Relaxed structures from a DFT study of the 180° domain wall on (11-20) in wurtzite Al0.917Sc0.042B0.042N

They can include metastable forms and reference structures, such as a clean host or a free molecule. Learned potentials proposed many of the starting structures, and made any amorphous part.

The alloy with the wall at one place (Al110B5N120Sc5), relaxed in r2SCAN+rVV10:
240
Lattice="9.8942 0 0.0081 0 10.7446 -0.0062 0.0188 2.6719 23.322" pbc="T T T"
N 2.837 2.941 0.786
Al 4.742 2.923 0.779
N 7.693 2.921 0.841
Al 9.621 2.934 0.822
N 0.321 4.693 0.786
Al 2.231 4.693 0.804
Al 7.188 4.711 0.794
N 7.765 8.21 0.807
N 2.773 8.326 0.818
Al 9.676 8.309 0.829
N 0.32 10.106 0.821
Al 2.301 10.121 0.821
Sc 7.219 10.126 0.841
N 5.28 4.698 0.856
Al 4.675 8.379 0.863
N 5.09 10.25 0.932
N 7.812 5.678 2.231
B 4.629 0.268 2.314
N 5.203 1.844 2.317
N 0.4 2.039 2.324
Al 2.291 2.035 2.322
N 2.768 5.632 2.333
Al 4.654 5.632 2.335
Al 9.672 5.637 2.318
N 2.989 0.269 2.353
Al 7.12 1.99 2.376
N 0.342 7.425 2.37
Al 2.217 7.427 2.356
N 5.274 7.419 2.376
Al 7.167 7.41 2.352
Al 9.69 11.013 2.383
N 7.852 0.31 2.496
N 5.219 10.204 3.7
N 7.786 2.803 3.916
N 2.784 2.936 3.898
Al 4.669 2.881 3.882
Al 9.672 2.901 3.9
N 0.285 4.735 3.909
Al 2.216 4.734 3.903
N 5.16 4.725 3.884
Sc 7.227 4.745 3.931
N 2.826 8.32 3.895
N 7.73 8.319 3.932
Al 9.656 8.326 3.932
Al 4.702 8.372 3.909
N 0.39 10.106 3.904
Al 2.285 10.115 3.885
Al 7.141 10.126 3.916
N 5.284 1.995 5.434
Al 4.669 5.672 5.444
N 2.818 11.005 5.441
Al 4.69 10.963 5.38
N 0.336 2.032 5.46
Al 2.222 2.038 5.451
Al 7.177 1.995 5.477
N 2.781 5.64 5.462
Al 9.681 5.679 5.495
N 0.397 7.46 5.481
Al 2.298 7.457 5.476
Al 7.137 7.495 5.548
N 7.742 10.952 5.5
Al 9.658 10.979 5.466
N 7.809 5.758 5.598
N 5.212 7.557 5.601
N 5.331 4.663 6.865
N 5.207 9.949 6.935
N 2.804 2.944 6.997
Al 4.701 2.91 6.964
N 7.761 2.932 7.011
Al 9.648 2.937 7.013
N 0.311 4.734 7.024
Al 2.2 4.732 7.01
Al 7.205 4.733 7.023
N 3.013 8.335 7.015
Al 9.67 8.339 7.032
B 4.679 8.385 7
N 0.392 10.106 7.003
Al 2.293 10.101 6.998
Al 7.126 10.074 7.03
N 7.808 8.355 7.064
N 5.27 7.701 8.344
N 5.28 2.024 8.529
Sc 4.778 5.691 8.524
Al 2.258 7.457 8.55
Al 4.698 10.963 8.509
Al 9.651 10.993 8.544
N 0.33 2.048 8.56
Al 2.226 2.048 8.552
Al 7.176 2.046 8.568
N 2.718 5.64 8.559
N 7.689 5.668 8.59
Al 9.636 5.661 8.576
N 0.342 7.455 8.581
Al 7.164 7.488 8.58
N 2.815 11.006 8.558
N 7.742 10.978 8.57
Al 4.74 8.372 10.041
Al 4.691 2.918 10.108
N 2.8 2.958 10.102
N 7.767 2.982 10.109
Al 9.646 2.961 10.119
Al 2.204 4.749 10.13
N 0.3 4.758 10.134
N 2.859 8.33 10.113
N 0.331 10.097 10.082
Al 2.226 10.106 10.11
N 5.293 10.138 10.087
Al 7.162 10.077 10.139
N 5.333 4.655 10.207
Al 7.187 4.78 10.169
Al 9.61 8.315 10.177
N 7.689 8.23 10.285
N 5.466 7.386 11.505
Al 2.239 2.033 11.636
N 5.267 2.036 11.64
N 0.327 2.056 11.64
Al 7.175 2.053 11.617
N 2.859 5.661 11.632
Al 9.608 5.732 11.639
N 0.384 7.419 11.643
Al 2.259 7.407 11.621
B 7.11 7.388 11.597
N 2.814 11.013 11.637
Al 4.727 11.027 11.614
N 7.731 11.04 11.613
Al 9.641 11.037 11.591
Al 4.775 5.647 11.653
N 7.679 5.871 11.65
N 7.327 8.189 13.071
N 9.722 10.009 13.121
Al 0.419 3.042 13.249
N 7.285 3.008 13.225
Al 5.43 8.283 13.177
Al 7.829 10.008 13.166
N 4.886 10.064 13.221
N 2.343 2.978 13.258
Al 5.38 2.978 13.257
Al 2.921 4.738 13.269
N 4.827 4.74 13.293
Al 7.81 4.8 13.252
N 9.73 4.814 13.261
Al 0.459 8.31 13.285
N 2.367 8.326 13.252
Al 2.961 10.07 13.253
Al 7.848 2.076 14.747
N 4.774 7.424 14.719
Al 7.907 7.423 14.738
Al 2.947 2.047 14.771
N 4.843 2.028 14.778
N 9.71 2.179 14.778
N 2.326 5.633 14.801
Al 5.389 5.647 14.813
Al 0.442 5.681 14.823
N 7.278 5.656 14.806
Al 2.875 7.427 14.79
Sc 0.37 10.954 14.79
N 2.432 10.997 14.773
Al 5.422 10.976 14.771
N 7.362 10.961 14.761
N 9.817 7.519 14.955
N 2.342 2.931 16.325
Al 5.396 2.937 16.337
N 7.278 2.938 16.32
Al 0.448 2.963 16.33
Al 2.92 4.72 16.342
Al 7.864 4.728 16.333
N 9.752 4.74 16.349
N 2.132 8.315 16.324
Al 5.379 8.297 16.264
N 7.246 8.285 16.268
Al 7.886 10.024 16.347
Al 2.895 10.076 16.338
N 4.804 10.088 16.333
N 4.809 4.712 16.353
B 0.478 8.297 16.369
N 9.785 9.802 16.469
N 4.707 7.344 17.705
N 9.862 7.473 17.721
Al 2.831 7.395 17.829
Al 7.937 7.422 17.791
Al 7.868 12.774 17.847
N 4.812 2.08 17.901
Al 0.445 5.632 17.865
N 2.332 5.588 17.901
Al 5.386 5.615 17.901
N 7.283 5.647 17.869
Al 0.457 10.923 17.895
N 2.34 10.993 17.881
Al 5.392 11.024 17.879
N 7.295 10.981 17.861
N 9.767 12.739 17.853
Al 2.918 12.789 17.876
Al 0.436 2.936 19.411
N 2.341 2.945 19.432
N 7.284 2.923 19.395
Al 7.793 4.735 19.43
N 9.702 4.734 19.42
Sc 5.324 8.24 19.421
Al 0.464 8.3 19.383
N 2.406 8.29 19.445
N 7.397 8.294 19.364
Al 2.913 10.122 19.442
Al 7.898 10.094 19.418
N 4.785 10.214 19.447
Al 5.397 2.972 19.478
Al 2.955 4.737 19.461
N 9.791 10.09 19.47
N 4.876 4.828 19.597
Al 7.846 7.375 20.938
N 9.746 7.375 20.939
Al 7.873 12.78 20.945
Al 0.426 5.595 20.965
N 2.283 5.597 20.974
B 5.418 5.612 21.026
N 7.073 5.638 20.961
Al 2.943 7.329 21.006
Al 0.463 10.992 21.001
N 2.34 10.999 21.002
Al 5.41 11.012 21.012
N 7.301 10.982 20.978
Al 2.919 12.781 20.985
N 4.797 12.784 21.009
N 9.763 12.78 20.985
N 4.829 7.119 21.104
N 4.887 4.811 22.343
N 7.228 2.991 22.385
Al 0.448 2.961 22.507
N 2.365 2.966 22.512
Al 5.335 3.009 22.501
Al 2.957 4.725 22.457
Al 7.773 4.737 22.465
N 9.699 4.706 22.488
Al 5.383 8.24 22.529
Al 0.454 8.283 22.472
N 2.372 8.287 22.498
N 7.293 8.267 22.468
Al 7.886 10.018 22.488
Al 2.924 10.058 22.512
N 4.844 10.055 22.533
N 9.801 10.051 22.513

The alloy with the wall at one place (Al110B5N120Sc5), relaxed in r2SCAN+rVV10:
240
Lattice="9.8942 0 -0.0072 0 10.7447 -0.0041 -0.0172 2.6763 23.3312" pbc="T T T"
N 7.68 8.242 0.633
N 0.333 10.006 0.659
N 2.789 3.014 0.805
Al 4.704 3.025 0.811
N 7.723 3.011 0.806
Al 9.636 3.039 0.816
N 0.275 4.817 0.845
Al 2.189 4.771 0.828
N 5.304 4.782 0.827
Al 7.217 4.807 0.823
N 2.766 8.306 0.817
Al 4.685 8.332 0.784
Al 9.571 8.302 0.791
Al 7.124 10.042 0.766
Al 2.23 10.072 0.775
N 5.203 10.104 0.794
Al 2.222 2.101 2.336
N 5.229 2.061 2.336
Al 7.122 2.058 2.309
N 0.358 2.185 2.339
N 5.31 7.446 2.303
Al 7.204 7.435 2.29
Al 4.653 11.009 2.332
N 7.639 10.986 2.296
Sc 9.698 10.958 2.336
N 2.783 5.673 2.355
Al 4.687 5.669 2.354
N 7.748 5.657 2.382
Al 9.619 5.702 2.404
Al 2.152 7.457 2.367
N 2.708 11.005 2.351
N 0.237 7.542 2.497
Al 4.691 8.316 3.842
N 7.934 8.335 3.84
N 7.727 2.943 3.863
N 2.79 2.963 3.907
Al 4.671 2.961 3.898
Al 9.622 2.979 3.889
N 5.251 4.736 3.908
Al 7.141 4.734 3.897
N 0.323 4.756 3.913
Al 2.211 4.753 3.906
N 2.823 8.305 3.888
B 9.584 8.321 3.909
Al 2.185 10.047 3.931
N 5.262 10.112 3.896
Al 7.17 10.093 3.882
N 0.284 9.821 4.024
N 5.363 7.362 5.277
N 0.199 7.492 5.275
N 0.306 2.013 5.417
Al 2.202 2.053 5.446
Al 7.147 2.06 5.415
N 7.734 5.607 5.449
Al 9.62 5.649 5.425
N 2.785 5.666 5.449
Al 2.127 7.44 5.393
Al 7.24 7.415 5.363
N 2.771 11.002 5.445
Al 4.673 11.045 5.442
N 7.73 11.011 5.423
N 5.251 2.102 5.461
Al 4.683 5.635 5.466
Al 9.613 10.943 5.452
N 7.727 2.963 6.945
Al 9.602 8.321 6.941
N 2.781 2.943 7.007
Al 4.668 2.991 7.043
Al 9.633 2.953 6.966
N 0.363 4.755 6.979
Al 2.27 4.754 7.011
Al 7.115 4.755 7.008
N 2.671 8.309 6.965
Sc 4.743 8.262 6.988
N 7.661 8.317 6.979
N 0.272 10.111 7.032
Al 2.165 10.113 7.002
Al 7.16 10.145 6.989
N 5.288 10.236 7.001
N 5.192 4.841 7.161
N 0.314 2.055 8.539
Al 7.141 2.061 8.488
N 7.785 5.646 8.501
Al 9.642 5.621 8.522
N 0.328 7.4 8.499
Al 2.221 7.388 8.54
Al 7.125 7.359 8.536
N 2.771 11.003 8.548
Al 2.2 2.049 8.569
N 5.259 2.056 8.573
N 2.99 5.632 8.559
B 4.64 5.62 8.597
Al 4.654 11.026 8.562
N 7.725 11.016 8.563
Al 9.61 11.015 8.573
N 5.229 7.128 8.667
N 7.719 3.07 9.91
N 5.17 4.818 9.916
Al 9.613 2.991 10.045
N 0.374 4.731 10.043
Al 7.1 4.785 9.974
N 7.722 8.291 10.02
Al 9.641 8.32 10.034
Al 7.114 10.034 10.05
N 2.824 2.932 10.105
Al 4.716 3.011 10.079
Al 2.295 4.716 10.072
Al 4.661 8.23 10.094
N 2.751 8.296 10.082
N 5.191 10.038 10.067
N 0.307 10.091 10.092
Al 2.221 10.077 10.082
Al 2.942 2.048 11.749
Sc 7.527 2.091 11.685
N 9.688 2.059 11.673
Al 0.404 5.62 11.699
N 2.323 5.606 11.733
Al 5.295 5.583 11.679
N 7.208 5.6 11.676
Al 2.843 7.379 11.724
N 4.739 7.35 11.744
Al 7.801 7.376 11.657
N 9.724 7.39 11.678
N 7.188 10.87 11.69
N 2.344 11.03 11.709
Al 5.299 10.983 11.741
Al 0.391 11.051 11.705
N 4.937 2.143 11.829
N 7.192 8.35 13.107
Al 0.377 2.936 13.209
N 2.253 2.931 13.232
N 4.804 4.52 13.218
Al 2.908 4.671 13.237
Al 7.751 4.716 13.249
N 9.659 4.718 13.221
Al 0.415 8.315 13.214
N 2.296 8.321 13.234
Al 5.327 8.312 13.213
Al 7.824 10.095 13.224
N 9.717 10.106 13.229
B 5.394 2.98 13.324
Al 2.857 10.108 13.256
N 4.734 10.096 13.29
N 6.966 3.015 13.417
N 4.8 2.144 14.619
Al 2.887 2.064 14.756
Al 7.765 2.055 14.825
N 9.664 2.058 14.761
Al 5.312 5.541 14.789
N 7.179 5.504 14.826
Al 0.42 5.609 14.777
N 2.33 5.606 14.778
Al 2.877 7.42 14.79
N 4.807 7.407 14.788
Sc 7.751 7.435 14.828
N 9.821 7.418 14.784
Al 0.372 11.011 14.802
N 2.288 11.016 14.809
N 7.225 10.992 14.796
Al 5.341 11.055 14.805
Al 0.38 2.926 16.331
N 2.29 2.919 16.33
Al 5.351 2.897 16.299
Al 2.862 4.711 16.349
N 9.712 4.725 16.326
Al 0.418 8.35 16.343
N 2.317 8.359 16.333
N 9.647 10.124 16.348
N 7.226 2.916 16.393
N 4.745 4.667 16.354
Al 7.816 4.691 16.369
Al 5.303 8.377 16.371
Al 2.904 10.159 16.378
Al 7.728 10.165 16.424
N 7.166 8.405 16.518
N 4.814 10.26 16.5
N 4.694 7.333 17.779
N 4.82 12.639 17.841
Al 0.383 5.623 17.89
N 2.266 5.617 17.888
Al 5.345 5.595 17.868
N 7.245 5.629 17.908
Al 2.835 7.406 17.869
N 9.742 7.431 17.886
Al 0.367 11.015 17.89
N 2.231 11.023 17.884
B 5.361 11.093 17.932
Al 2.9 12.762 17.869
Al 7.757 12.785 17.938
N 9.659 12.788 17.873
Al 7.837 7.431 17.952
N 7.023 11.041 17.977
N 4.786 10.408 19.277
Al 0.39 2.941 19.415
N 2.299 2.935 19.414
Al 5.337 2.902 19.421
Al 2.871 4.732 19.434
N 4.768 4.716 19.436
N 9.699 4.732 19.438
Al 0.409 8.343 19.448
N 2.36 8.357 19.448
Sc 5.251 8.385 19.418
N 9.676 10.125 19.423
Al 2.873 10.199 19.415
N 7.221 2.933 19.499
Al 7.804 4.737 19.476
N 7.305 8.323 19.493
Al 7.78 10.121 19.505
Al 0.393 5.633 20.993
N 2.277 5.637 20.98
Al 5.343 5.627 21.016
N 7.232 5.679 21.022
Al 2.849 7.425 21.041
N 9.72 7.418 20.984
Al 0.333 11.011 21
N 2.228 11.019 20.994
Al 5.389 11.051 20.997
Al 2.868 12.794 20.985
N 4.755 12.808 20.995
N 9.695 12.805 20.956
N 4.723 7.382 21.134
Al 7.837 7.48 21.05
Al 7.821 12.764 21.053
N 7.296 10.919 21.189
Al 0.399 2.972 22.469
N 2.309 2.973 22.505
Al 5.307 2.98 22.516
N 7.22 2.966 22.532
Al 2.86 4.737 22.515
N 4.765 4.733 22.537
Al 7.799 4.724 22.529
N 9.716 4.739 22.527
Al 0.314 8.355 22.522
N 2.218 8.356 22.525
Al 5.375 8.403 22.548
Al 2.829 10.089 22.496
N 4.708 10.113 22.454
B 7.876 10.084 22.517
N 9.511 10.072 22.469
N 7.313 8.551 22.553

The alloy with the wall at one place (Al110B5N120Sc5), relaxed in r2SCAN+rVV10:
240
Lattice="9.8942 0 0 0 10.7447 0 -0.0342 2.6673 23.3322" pbc="T T T"
N 7.677 8.239 0.635
N 0.331 10.004 0.658
N 2.786 3.012 0.802
Al 4.702 3.023 0.811
N 7.721 3.008 0.809
Al 9.633 3.037 0.823
N 0.272 4.816 0.845
Al 2.187 4.769 0.825
N 5.302 4.781 0.828
Al 7.215 4.804 0.826
N 2.763 8.304 0.815
Al 4.683 8.33 0.785
Al 9.569 8.301 0.799
Al 7.122 10.04 0.768
Al 2.228 10.07 0.773
N 5.201 10.103 0.794
Al 2.218 2.098 2.331
N 5.225 2.059 2.337
Al 7.118 2.055 2.313
N 0.352 2.183 2.34
N 5.305 7.445 2.306
Al 7.199 7.432 2.293
Al 4.65 11.007 2.338
N 7.635 10.983 2.304
Sc 9.694 10.955 2.347
N 2.779 5.671 2.351
Al 4.683 5.666 2.355
N 7.742 5.653 2.388
Al 9.613 5.7 2.411
Al 2.147 7.455 2.364
N 2.704 11.002 2.354
N 0.232 7.54 2.498
Al 4.686 8.313 3.847
N 7.927 8.33 3.847
N 7.719 2.938 3.871
N 2.783 2.961 3.901
Al 4.665 2.958 3.9
Al 9.613 2.976 3.898
N 5.243 4.733 3.912
Al 7.133 4.731 3.906
N 0.314 4.754 3.915
Al 2.204 4.751 3.898
N 2.817 8.304 3.885
B 9.577 8.317 3.921
Al 2.18 10.045 3.93
N 5.256 10.11 3.899
Al 7.164 10.089 3.887
N 0.278 9.818 4.025
N 5.355 7.36 5.284
N 0.189 7.49 5.28
N 0.292 2.011 5.421
Al 2.189 2.049 5.433
Al 7.141 2.056 5.426
Al 9.603 5.646 5.431
N 2.776 5.665 5.436
Al 2.118 7.439 5.386
Al 7.231 7.407 5.37
N 2.765 11.002 5.443
Al 4.668 11.042 5.445
N 7.721 11.004 5.431
N 5.246 2.1 5.463
Al 4.674 5.633 5.47
N 7.717 5.596 5.466
Al 9.604 10.94 5.458
N 2.773 2.95 6.982
Al 4.649 2.995 7.042
N 7.716 2.961 6.968
Al 9.618 2.952 6.986
N 0.355 4.745 6.974
Al 2.246 4.75 6.988
Al 7.091 4.745 7.043
N 2.675 8.318 6.952
Sc 4.738 8.254 7.003
N 7.655 8.307 6.993
Al 9.587 8.321 6.958
N 0.27 10.105 7.029
Al 2.157 10.109 7
Al 7.152 10.134 7.002
N 5.287 10.224 7.005
N 5.173 4.838 7.179
Al 2.228 2.029 8.516
Al 7.115 2.04 8.478
N 0.315 2.058 8.524
N 7.792 5.63 8.498
Al 9.656 5.642 8.496
N 2.938 5.662 8.484
Al 7.119 7.311 8.519
N 0.318 7.4 8.481
Al 2.23 7.389 8.502
N 2.754 10.996 8.531
Al 4.666 11.035 8.543
N 7.716 11.03 8.539
Al 9.623 11.043 8.546
N 5.197 2.048 8.552
B 4.597 5.639 8.567
N 5.197 7.098 8.658
N 7.214 3.053 10.012
N 4.789 4.814 9.996
N 2.375 2.953 10.149
Al 5.323 3.037 10.136
Al 2.909 4.738 10.118
Al 7.848 4.749 10.123
N 9.772 4.732 10.142
Al 0.402 8.32 10.133
N 2.311 8.302 10.147
N 7.236 8.282 10.095
Al 7.801 10.041 10.139
Al 0.446 2.97 10.163
Al 5.321 8.244 10.182
Al 2.864 10.07 10.162
N 4.772 10.055 10.161
N 9.729 10.087 10.162
Al 5.361 5.577 11.635
Al 7.83 7.409 11.638
N 9.777 2.049 11.68
Al 2.951 2.072 11.709
Sc 7.692 2.068 11.691
Al 0.417 5.616 11.688
N 2.313 5.607 11.684
N 7.248 5.616 11.675
Al 2.88 7.396 11.681
N 4.755 7.36 11.721
N 9.723 7.408 11.672
N 7.185 10.864 11.671
Al 0.435 11.008 11.681
N 2.338 11.019 11.689
Al 5.326 10.994 11.717
N 4.895 2.15 11.818
N 7.206 8.351 13.116
Al 0.415 2.94 13.235
N 2.282 2.938 13.23
N 4.828 4.533 13.195
Al 2.925 4.683 13.218
N 9.679 4.717 13.236
Al 0.431 8.315 13.224
N 2.319 8.316 13.223
Al 5.335 8.318 13.22
Al 7.827 10.096 13.233
N 9.73 10.107 13.238
B 5.4 2.975 13.293
Al 7.763 4.712 13.257
Al 2.872 10.112 13.257
N 4.752 10.108 13.286
N 6.982 2.997 13.379
N 4.818 2.15 14.612
Al 2.908 2.068 14.749
Al 7.767 2.058 14.819
N 9.67 2.058 14.769
Al 5.321 5.538 14.778
N 7.187 5.496 14.826
Al 0.435 5.608 14.779
N 2.344 5.608 14.766
Al 2.89 7.421 14.784
N 4.819 7.407 14.786
Sc 7.761 7.429 14.829
N 9.833 7.416 14.792
Al 0.383 11.012 14.801
N 2.3 11.021 14.804
N 7.236 10.996 14.797
Al 5.351 11.06 14.801
Al 0.389 2.926 16.333
N 2.299 2.919 16.326
Al 5.359 2.9 16.294
Al 2.872 4.712 16.341
N 4.753 4.67 16.347
N 9.723 4.726 16.335
Al 0.428 8.351 16.343
N 2.327 8.361 16.328
N 7.234 2.917 16.388
Al 7.826 4.691 16.371
Al 5.313 8.378 16.369
N 9.656 10.125 16.354
Al 2.913 10.161 16.375
Al 7.737 10.166 16.423
N 7.175 8.405 16.516
N 4.824 10.262 16.498
N 4.702 7.335 17.777
N 4.827 12.641 17.841
N 9.664 2.044 17.884
Al 0.391 5.624 17.891
N 2.274 5.618 17.882
Al 5.351 5.595 17.864
N 7.251 5.629 17.907
Al 2.842 7.407 17.865
N 9.748 7.431 17.892
Al 0.373 11.015 17.89
N 2.237 11.023 17.881
B 5.367 11.093 17.928
Al 2.907 12.762 17.869
Al 7.762 12.785 17.94
Al 7.844 7.431 17.952
N 7.029 11.041 17.975
N 4.791 10.408 19.275
Al 0.394 2.941 19.415
N 2.303 2.935 19.411
Al 5.341 2.902 19.419
Al 2.875 4.732 19.43
N 4.773 4.716 19.433
N 9.703 4.732 19.444
Al 0.413 8.343 19.448
N 2.365 8.357 19.445
Sc 5.254 8.385 19.418
N 9.68 10.125 19.43
Al 2.878 10.199 19.413
N 7.225 2.932 19.497
Al 7.808 4.736 19.476
N 7.309 8.323 19.492
Al 7.783 10.121 19.504
Al 0.395 5.633 20.993
N 2.279 5.636 20.977
Al 5.345 5.626 21.014
N 7.234 5.678 21.022
Al 2.851 7.424 21.039
N 9.722 7.417 20.99
Al 0.335 11.01 21
N 2.23 11.019 20.992
Al 5.391 11.05 20.997
Al 2.87 12.794 20.983
N 4.757 12.807 20.993
N 9.697 12.804 20.962
N 4.724 7.381 21.134
Al 7.838 7.479 21.05
Al 7.822 12.764 21.052
N 7.298 10.917 21.189
Al 0.399 2.971 22.468
N 2.309 2.971 22.504
Al 5.307 2.978 22.516
N 7.221 2.964 22.533
Al 2.861 4.735 22.512
N 4.766 4.731 22.535
Al 7.798 4.723 22.53
N 9.716 4.738 22.534
Al 0.313 8.355 22.522
N 2.217 8.354 22.522
Al 5.375 8.402 22.549
Al 2.829 10.088 22.494
N 4.709 10.112 22.454
B 7.876 10.082 22.517
N 9.511 10.072 22.476
N 7.314 8.549 22.555

The alloy with the wall at one place (Al110B5N120Sc5), relaxed in r2SCAN+rVV10:
240
Lattice="9.8942 0 0 0 10.7447 0 -0.0342 2.6673 23.3322" pbc="T T T"
N 7.686 8.241 0.637
N 0.34 10.005 0.661
N 2.796 3.013 0.806
Al 4.712 3.024 0.814
N 7.729 3.009 0.81
Al 9.643 3.039 0.824
N 0.282 4.817 0.847
Al 2.197 4.77 0.829
N 5.311 4.782 0.83
Al 7.224 4.806 0.826
N 2.772 8.305 0.819
Al 4.692 8.331 0.787
Al 9.578 8.302 0.801
Al 7.131 10.041 0.77
Al 2.238 10.071 0.776
N 5.209 10.104 0.798
Al 2.228 2.1 2.336
N 5.234 2.061 2.342
Al 7.127 2.057 2.314
N 0.363 2.185 2.34
N 5.315 7.446 2.306
Al 7.209 7.434 2.293
Al 4.659 11.009 2.341
N 7.644 10.985 2.305
Sc 9.703 10.957 2.348
N 2.789 5.672 2.357
Al 4.693 5.668 2.357
N 7.753 5.656 2.386
Al 9.624 5.701 2.413
Al 2.157 7.456 2.368
N 2.713 11.004 2.357
N 0.242 7.541 2.499
Al 4.696 8.316 3.846
N 7.938 8.334 3.845
N 7.729 2.941 3.871
N 2.794 2.962 3.907
Al 4.676 2.96 3.906
Al 9.624 2.978 3.896
N 5.254 4.735 3.913
Al 7.144 4.734 3.902
N 0.326 4.755 3.917
Al 2.215 4.752 3.906
N 2.827 8.304 3.889
B 9.588 8.319 3.919
Al 2.189 10.046 3.933
N 5.265 10.113 3.904
Al 7.174 10.092 3.888
N 0.288 9.82 4.025
N 5.367 7.362 5.281
N 0.201 7.491 5.278
N 0.306 2.012 5.416
Al 2.204 2.052 5.442
Al 7.147 2.059 5.425
Al 9.621 5.648 5.435
Al 2.128 7.439 5.392
Al 7.242 7.414 5.368
N 2.774 11.002 5.447
N 7.731 11.01 5.43
N 5.253 2.103 5.473
Al 4.683 5.636 5.47
N 7.735 5.605 5.456
N 2.786 5.665 5.45
Al 9.615 10.942 5.458
Al 4.676 11.046 5.452
N 2.787 2.944 6.999
N 7.72 2.963 6.96
Al 9.627 2.952 6.97
N 0.363 4.752 6.984
Al 2.272 4.753 7.013
Al 7.112 4.756 7.017
N 2.672 8.309 6.963
Sc 4.745 8.262 6.991
N 7.663 8.317 6.986
Al 9.605 8.319 6.953
N 0.277 10.107 7.027
Al 2.171 10.111 7.003
Al 7.161 10.145 6.999
N 5.289 10.239 7.017
Al 4.673 2.992 7.061
N 5.188 4.845 7.17
Al 2.198 2.046 8.54
N 0.311 2.052 8.523
Al 7.143 2.068 8.513
N 7.776 5.635 8.513
Al 9.637 5.623 8.528
N 0.323 7.402 8.505
Al 2.226 7.391 8.534
Al 7.125 7.356 8.537
N 5.249 2.068 8.611
N 2.982 5.628 8.559
B 4.64 5.62 8.592
N 2.775 10.997 8.553
Al 4.666 11.031 8.58
N 7.724 11.016 8.566
Al 9.612 11.009 8.565
N 5.221 7.136 8.668
N 5.18 4.799 9.929
Al 9.63 2.986 10.049
N 7.761 3.058 9.953
Al 7.091 4.779 10.012
N 7.72 8.283 10.048
N 2.758 2.937 10.1
Al 4.643 2.989 10.141
Al 2.257 4.744 10.094
N 0.364 4.759 10.082
Al 4.65 8.241 10.128
N 2.774 8.297 10.091
Al 9.618 8.293 10.075
N 0.318 10.08 10.091
Al 2.202 10.087 10.103
N 5.231 10.079 10.127
Al 7.128 10.063 10.092
N 0.202 2.046 11.616
Al 2.176 2.029 11.623
Al 4.71 5.585 11.594
N 7.667 5.613 11.606
Al 9.599 5.634 11.614
N 0.297 7.396 11.623
Al 2.222 7.369 11.624
Al 7.122 7.395 11.583
N 7.745 10.884 11.619
N 2.744 11.01 11.638
Al 9.639 10.977 11.62
Sc 7.216 2.077 11.66
N 2.805 5.61 11.654
N 5.214 7.365 11.658
Al 4.666 11.07 11.681
N 5.14 2.169 11.809
N 7.213 8.38 13.145
N 2.233 2.937 13.248
N 4.847 4.505 13.218
Al 2.923 4.636 13.248
N 2.342 8.313 13.241
Al 5.318 8.348 13.241
Al 0.362 2.963 13.264
B 5.421 2.98 13.3
Al 7.738 4.71 13.277
N 9.659 4.716 13.258
Al 0.434 8.33 13.257
Al 2.852 10.091 13.28
N 4.757 10.114 13.304
Al 7.836 10.086 13.277
N 9.758 10.095 13.281
N 7.023 3.014 13.438
N 4.823 2.148 14.607
Al 2.916 2.063 14.731
N 9.668 2.049 14.783
Al 7.782 2.053 14.842
Al 5.322 5.537 14.776
N 7.18 5.509 14.835
Al 0.442 5.607 14.773
N 2.345 5.599 14.766
Al 2.898 7.409 14.78
N 4.815 7.402 14.783
Sc 7.771 7.432 14.825
N 9.838 7.41 14.8
Al 0.399 11.015 14.812
N 2.305 11.022 14.811
N 7.236 11.001 14.811
Al 5.357 11.064 14.801
Al 0.399 2.925 16.338
N 2.309 2.913 16.321
Al 5.362 2.899 16.293
Al 2.876 4.707 16.345
N 4.756 4.669 16.35
N 9.728 4.724 16.334
Al 0.434 8.35 16.349
N 2.334 8.356 16.328
N 7.237 2.92 16.402
Al 7.83 4.692 16.373
Al 5.318 8.375 16.369
N 9.662 10.123 16.362
Al 2.922 10.158 16.38
Al 7.742 10.164 16.432
N 7.181 8.403 16.516
N 4.83 10.261 16.501
N 4.708 7.333 17.777
N 4.833 12.639 17.843
Al 0.396 5.622 17.891
N 2.279 5.616 17.884
Al 5.357 5.594 17.865
N 7.257 5.629 17.911
Al 2.848 7.405 17.865
N 9.754 7.43 17.896
Al 0.38 11.014 17.895
N 2.244 11.021 17.884
B 5.373 11.092 17.93
Al 2.914 12.76 17.868
Al 7.769 12.786 17.948
N 9.672 12.788 17.888
Al 7.849 7.43 17.953
N 7.036 11.041 17.981
N 4.798 10.407 19.279
Al 0.402 2.94 19.418
N 2.311 2.934 19.412
Al 5.348 2.901 19.421
Al 2.882 4.732 19.432
N 4.78 4.716 19.436
N 9.71 4.731 19.446
N 2.372 8.355 19.447
Sc 5.261 8.384 19.418
N 9.687 10.124 19.435
Al 2.885 10.198 19.416
N 7.232 2.933 19.504
Al 7.815 4.736 19.478
Al 0.421 8.342 19.451
N 7.316 8.322 19.494
Al 7.791 10.121 19.509
Al 0.403 5.633 20.994
N 2.287 5.635 20.98
Al 5.353 5.627 21.017
N 7.242 5.679 21.025
Al 2.859 7.424 21.041
N 9.73 7.417 20.993
Al 0.343 11.011 21.003
N 2.238 11.018 20.995
Al 5.398 11.05 20.999
Al 2.878 12.794 20.985
N 4.765 12.807 20.996
N 9.705 12.804 20.966
N 4.732 7.381 21.135
Al 7.846 7.48 21.052
Al 7.83 12.764 21.056
N 7.306 10.918 21.192
Al 0.408 2.972 22.471
N 2.318 2.972 22.506
Al 5.315 2.979 22.518
N 7.229 2.965 22.536
Al 2.87 4.736 22.516
N 4.775 4.732 22.539
Al 7.807 4.723 22.532
N 9.724 4.739 22.536
Al 0.322 8.355 22.524
N 2.227 8.355 22.526
Al 5.383 8.402 22.55
Al 2.838 10.088 22.497
N 4.717 10.113 22.456
B 7.884 10.083 22.519
N 9.52 10.072 22.48
N 7.322 8.55 22.556
